Relaxed surfaces of ScVCoB6 (P2/m)

Miller indices refer to the conventional cell with roughly a = 5.8 Å, b = 3.1 Å, c = 16.3 Å, beta = 89.7°. A slab's termination, or an adsorbate's site, needn't be the most stable one. Unless it was free, the lattice is the bulk crystal's, which may come from another functional.

A (016) slab (120 B, 20 Co, 20 Sc and 20 V atoms), relaxed in r2SCAN:
180
Lattice="5.8311 0 0 0.0669 24.8967 0 0 0 24.2546" pbc="T T F"
B 0.66 3.237 7.522
B 1.568 7.394 7.511
B 5.769 7.394 7.508
B 1.403 23.696 7.518
B 3.026 23.722 7.548
Sc 2.174 1.31 7.71
B 3.678 3.309 7.747
Co 0.742 5.525 7.701
B 2.226 19.562 7.725
Sc 0.758 9.851 7.829
Co 2.223 21.85 7.826
B 2.262 11.772 7.901
B 5.09 11.77 7.896
B 0.744 15.658 7.927
B 3.697 15.661 7.941
B 5.133 19.62 7.942
B 2.128 3.814 8.004
Sc 3.679 5.997 8.029
B 5.134 3.962 8.061
Sc 5.125 22.36 8.119
Co 5.016 1.844 8.2
B 0.803 20.257 8.185
B 3.636 20.265 8.22
B 0.179 24.68 8.227
B 2.769 8.342 8.305
B 4.575 8.344 8.306
B 0.761 12.304 8.282
B 2.219 16.289 8.258
V 0.732 17.995 8.296
V 3.71 17.99 8.302
B 4.235 24.711 8.291
Co 3.674 10.336 8.402
B 3.676 12.412 8.371
V 2.227 14.047 8.355
V 5.133 14.035 8.372
B 5.139 16.291 8.449
B 1.693 4.949 9.382
B 5.679 4.989 9.426
B 0.652 0.829 9.514
B 1.291 21.373 9.547
B 3.13 21.397 9.576
B 3.703 0.947 9.66
Co 0.786 3.063 9.677
B 2.273 9.362 9.694
B 5.077 9.36 9.69
B 0.753 13.342 9.848
B 2.223 17.283 9.762
Sc 0.754 7.391 9.87
B 3.689 13.379 9.873
B 5.135 17.428 9.92
Co 2.227 19.498 9.868
Sc 2.236 23.799 9.9
B 2.109 1.399 10.201
Sc 3.671 3.48 10.177
V 2.233 11.667 10.202
V 5.118 11.665 10.197
V 0.776 15.622 10.214
V 3.668 15.633 10.222
Co 5.104 24.239 10.243
B 5.169 1.516 10.331
Co 3.674 7.813 10.258
B 0.757 9.863 10.339
B 2.769 5.851 10.412
B 4.588 5.865 10.428
Sc 5.134 19.918 10.355
B 3.678 9.952 10.466
B 2.214 13.91 10.526
B 0.817 17.952 10.489
B 3.626 17.954 10.507
B 0.194 22.285 10.521
B 5.144 13.948 10.578
B 4.224 22.323 10.564
B 1.672 2.556 11.508
B 5.688 2.587 11.551
B 2.27 6.933 11.697
B 5.08 6.939 11.71
B 1.304 19.057 11.723
B 3.128 19.081 11.748
B 0.727 23.362 11.745
Co 0.796 0.651 11.8
Sc 0.76 4.963 11.806
B 0.749 10.961 11.763
B 3.691 11.001 11.817
B 2.224 14.986 11.834
B 5.137 15.089 11.932
Co 2.226 17.145 11.945
B 3.778 23.491 11.856
Sc 2.225 21.432 11.99
V 2.232 9.266 12.081
V 5.119 9.258 12.077
V 0.779 13.276 12.177
V 3.666 13.269 12.173
Sc 3.673 1.102 12.265
Co 3.672 5.39 12.309
B 0.761 7.445 12.322
B 3.674 7.548 12.421
B 2.207 11.533 12.438
Sc 5.138 17.572 12.448
B 2.187 23.941 12.398
B 2.77 3.454 12.507
B 4.594 3.478 12.531
B 5.149 11.574 12.492
B 0.818 15.595 12.545
Co 5.102 21.884 12.455
B 5.237 24.069 12.51
B 3.629 15.602 12.557
B 0.21 19.948 12.703
B 4.226 19.979 12.747
B 1.674 0.212 13.69
B 5.704 0.25 13.733
B 2.272 4.581 13.748
B 0.754 8.586 13.677
B 3.684 8.624 13.728
B 5.081 4.583 13.766
B 2.22 12.583 13.788
B 1.31 16.67 13.826
B 3.129 16.684 13.842
Sc 0.764 2.616 13.9
B 5.141 12.672 13.915
B 0.729 21.019 13.923
V 2.23 6.902 14.033
V 5.122 6.913 14.041
Co 2.224 14.722 13.996
Co 0.86 23.193 14.011
V 0.78 10.869 14.058
V 3.665 10.867 14.053
Sc 2.227 19.055 14.078
B 3.789 21.135 14.053
B 0.763 5.107 14.334
Co 3.671 3.037 14.386
B 2.209 9.155 14.382
B 5.145 9.193 14.407
Sc 5.144 15.143 14.385
Sc 3.729 23.632 14.355
B 3.675 5.252 14.492
B 0.821 13.175 14.565
B 3.625 13.172 14.561
Co 5.112 19.471 14.578
B 2.195 21.587 14.595
B 2.768 1.138 14.679
B 4.607 1.161 14.708
B 5.246 21.705 14.741
B 0.219 17.545 14.829
B 4.205 17.586 14.872
B 0.759 6.244 15.805
V 0.765 8.5 15.882
V 3.671 8.487 15.9
B 2.222 10.122 15.884
Co 2.224 12.199 15.853
B 1.323 14.19 15.949
B 2.262 2.27 16.035
V 2.188 4.545 15.953
V 5.166 4.54 15.959
B 3.679 6.245 15.997
B 5.137 10.231 15.973
B 3.129 14.193 15.95
B 1.73 22.721 15.964
B 5.786 22.751 16.028
Sc 0.773 0.175 16.136
B 5.095 2.278 16.07
Co 0.882 20.691 16.055
Sc 2.219 16.538 16.226
B 0.764 18.573 16.193
B 0.765 2.915 16.312
B 2.201 6.874 16.314
B 5.154 6.877 16.328
B 3.77 18.72 16.25
Co 3.675 0.684 16.429
B 0.808 10.765 16.359
B 3.636 10.763 16.354
Sc 5.14 12.684 16.425
B 3.672 2.973 16.53
B 2.22 19.225 16.508
Sc 3.724 21.225 16.544
Co 5.156 17.009 16.554
B 0.129 15.141 16.747
B 4.33 15.14 16.744
B 5.238 19.297 16.732
B 2.939 23.709 16.707
B 4.562 23.735 16.736
